Relaxed structures: P63/mmc Cr2AlC(0001) on C2/c Ta2O5(100)

4 cells of Cr2AlC(0001) on 1 of Ta2O5(100), with [1-100] along [010]; the film is strained by −1.1% and −2.4% in the plane and +0.8% along its normal. The learned potential PET-MAD placed the film on the substrate, for up to three pairs of terminations. DFT then relaxed up to 6 Å on each side of the interface, with the rest of the substrate held and the rest of the film rigid, and the same atoms of each slab alone.

The interface (8 Al, 8 C, 16 Cr, 30 O and 12 Ta atoms), relaxed in r2SCAN+rVV10:
74
Lattice="4.8378 0 0 0 5.5109 0 0 0 43.2" pbc="T T F"
O 4.69 2.388 6.609
O 0.137 5.141 6.611
Ta 3.755 0.892 7.416
O 2.269 2.119 7.424
Ta 1.074 3.646 7.418
O 2.556 4.876 7.423
O 4.342 0.986 9.211
O 0.492 3.737 9.214
O 2.139 0.108 10.551
O 2.699 2.864 10.551
Ta 3.644 1.339 10.945
Ta 1.195 4.095 10.946
O 0.348 2.291 11.76
O 4.49 5.046 11.76
O 2.767 1.221 12.864
O 2.071 3.976 12.864
Ta 1.231 2.188 13.681
Ta 3.607 4.943 13.681
O 0.273 0.659 14.066
O 4.565 3.414 14.066
O 1.959 2.548 15.412
O 2.879 5.304 15.412
O 4.565 1.682 16.757
O 0.273 4.437 16.757
Ta 3.607 0.153 17.142
Ta 1.231 2.908 17.142
O 2.071 1.12 17.959
O 2.767 3.876 17.959
O 4.476 0.045 19.07
O 0.353 2.809 19.07
Ta 1.203 1 19.844
Ta 3.656 3.763 19.913
O 2.709 2.221 20.291
O 2.117 4.974 20.284
O 0.499 1.378 21.568
O 4.253 4.112 21.663
Ta 1.124 1.647 23.346
Ta 3.626 4.416 23.507
O 2.711 0.614 23.727
O 2.044 3.33 23.73
O 4.447 2.572 23.97
O 0.348 5.42 23.956
Cr 2.402 0.821 25.839
Cr 2.367 3.574 25.844
Cr 4.773 2.288 25.888
Cr 4.788 5.018 25.867
C 3.991 0.872 26.904
C 1.56 2.209 26.916
C 3.97 3.639 26.941
C 1.591 4.98 26.883
Cr 0.772 0.851 28.006
Cr 3.173 2.229 28.005
Cr 0.764 3.626 28.001
Cr 3.175 5.003 28.021
Al 2.359 0.859 30.107
Al 4.784 2.234 30.096
Al 2.364 3.615 30.099
Al 4.783 4.992 30.104
Cr 0.763 0.859 32.194
Cr 3.182 2.236 32.194
Cr 0.763 3.614 32.194
Cr 3.182 4.992 32.194
C 3.992 0.859 33.293
C 1.573 2.237 33.293
C 3.992 3.615 33.293
C 1.573 4.993 33.293
Cr 2.383 0.859 34.368
Cr 4.802 2.236 34.368
Cr 2.383 3.614 34.368
Cr 4.802 4.992 34.368
Al 0.777 0.86 36.553
Al 3.196 2.238 36.553
Al 0.777 3.616 36.553
Al 3.196 4.993 36.553

The strained slab of P63/mmc Cr2AlC(0001) alone (8 Al, 8 C and 16 Cr atoms), relaxed in r2SCAN+rVV10:
32
Lattice="4.8378 0 0 0 5.5109 0 0 0 24" pbc="T T F"
Cr 2.399 0.784 6.685
Cr 4.818 2.162 6.685
Cr 2.399 3.539 6.685
Cr 4.818 4.917 6.685
C 4.01 0.784 7.713
C 1.591 2.162 7.713
C 4.01 3.539 7.713
C 1.591 4.917 7.713
Cr 0.786 0.784 8.822
Cr 3.205 2.162 8.822
Cr 0.786 3.539 8.822
Cr 3.205 4.917 8.822
Al 2.385 0.784 10.916
Al 4.803 2.162 10.916
Al 2.385 3.539 10.916
Al 4.803 4.917 10.916
Cr 0.785 0.784 13.006
Cr 3.204 2.162 13.006
Cr 0.785 3.539 13.006
Cr 3.204 4.917 13.006
C 4.014 0.785 14.105
C 1.595 2.162 14.105
C 4.014 3.54 14.105
C 1.595 4.918 14.105
Cr 2.405 0.784 15.18
Cr 4.824 2.162 15.18
Cr 2.405 3.539 15.18
Cr 4.824 4.917 15.18
Al 0.799 0.785 17.365
Al 3.218 2.163 17.365
Al 0.799 3.541 17.365
Al 3.218 4.919 17.365

The interface (8 Al, 8 C, 16 Cr, 30 O and 12 Ta atoms), relaxed in r2SCAN+rVV10:
74
Lattice="4.8378 0 0 0 5.5109 0 0 0 44.8" pbc="T T F"
O 4.69 2.388 7.291
O 0.137 5.141 7.293
Ta 3.755 0.892 8.099
O 2.269 2.119 8.106
Ta 1.074 3.646 8.1
O 2.556 4.876 8.105
O 4.342 0.986 9.894
O 0.492 3.737 9.896
O 2.139 0.108 11.233
O 2.699 2.864 11.233
Ta 3.644 1.339 11.627
Ta 1.195 4.095 11.628
O 0.348 2.291 12.442
O 4.49 5.046 12.442
O 2.767 1.221 13.546
O 2.071 3.976 13.546
Ta 1.231 2.188 14.363
Ta 3.607 4.943 14.363
O 0.273 0.659 14.749
O 4.565 3.414 14.749
O 1.959 2.548 16.094
O 2.879 5.304 16.094
O 4.565 1.682 17.439
O 0.273 4.437 17.439
Ta 3.607 0.153 17.825
Ta 1.231 2.908 17.825
O 2.071 1.12 18.642
O 2.767 3.876 18.642
O 4.494 0.048 19.741
O 0.342 2.803 19.741
Ta 1.179 1.014 20.565
Ta 3.65 3.769 20.562
O 2.67 2.262 20.97
O 2.166 5.02 20.968
O 0.407 1.36 22.28
O 4.434 4.114 22.274
O 2.631 0.685 23.647
O 2.19 3.465 23.628
Ta 1.195 1.957 23.944
Ta 3.672 4.705 23.946
O 0.138 0.332 24.9
O 4.663 3.05 24.871
Al 4.714 0.354 26.695
Al 2.274 1.786 26.726
Al 4.722 3.123 26.681
Al 2.409 4.51 26.686
Cr 0.703 1.754 28.733
Cr 3.132 3.137 28.749
Cr 0.724 4.509 28.675
Cr 3.127 0.393 28.755
C 1.513 0.377 29.813
C 3.939 1.76 29.833
C 1.515 3.137 29.812
C 3.945 4.517 29.812
Cr 4.748 0.373 30.907
Cr 2.318 1.76 30.913
Cr 4.749 3.143 30.904
Cr 2.323 4.514 30.9
Al 3.143 0.375 32.993
Al 0.724 1.753 32.993
Al 3.143 3.13 32.993
Al 0.724 4.508 32.993
Cr 4.753 0.379 35.096
Cr 2.334 1.757 35.096
Cr 4.753 3.134 35.096
Cr 2.334 4.512 35.096
C 1.522 0.378 36.213
C 3.941 1.756 36.213
C 1.522 3.134 36.213
C 3.941 4.511 36.213
Cr 3.131 0.376 37.26
Cr 0.712 1.754 37.26
Cr 3.131 3.132 37.26
Cr 0.712 4.51 37.26

The strained slab of P63/mmc Cr2AlC(0001) alone (8 Al, 8 C and 16 Cr atoms), relaxed in r2SCAN+rVV10:
32
Lattice="4.8378 0 0 0 5.5109 0 0 0 24" pbc="T T F"
Al 4.819 0.138 6.735
Al 2.401 1.516 6.735
Al 4.819 2.894 6.735
Al 2.401 4.271 6.735
Cr 3.208 0.138 8.83
Cr 0.789 1.516 8.83
Cr 3.208 2.893 8.83
Cr 0.789 4.271 8.83
C 1.596 0.138 9.921
C 4.015 1.516 9.921
C 1.596 2.893 9.921
C 4.015 4.271 9.921
Cr 4.821 0.138 11.009
Cr 2.402 1.516 11.009
Cr 4.821 2.893 11.009
Cr 2.402 4.271 11.009
Al 3.22 0.137 13.101
Al 0.801 1.514 13.101
Al 3.22 2.892 13.101
Al 0.801 4.27 13.101
Cr 4.829 0.141 15.204
Cr 2.41 1.518 15.204
Cr 4.829 2.896 15.204
Cr 2.41 4.274 15.204
C 1.598 0.14 16.321
C 4.017 1.518 16.321
C 1.598 2.895 16.321
C 4.017 4.273 16.321
Cr 3.208 0.138 17.368
Cr 0.789 1.516 17.368
Cr 3.208 2.893 17.368
Cr 0.789 4.271 17.368
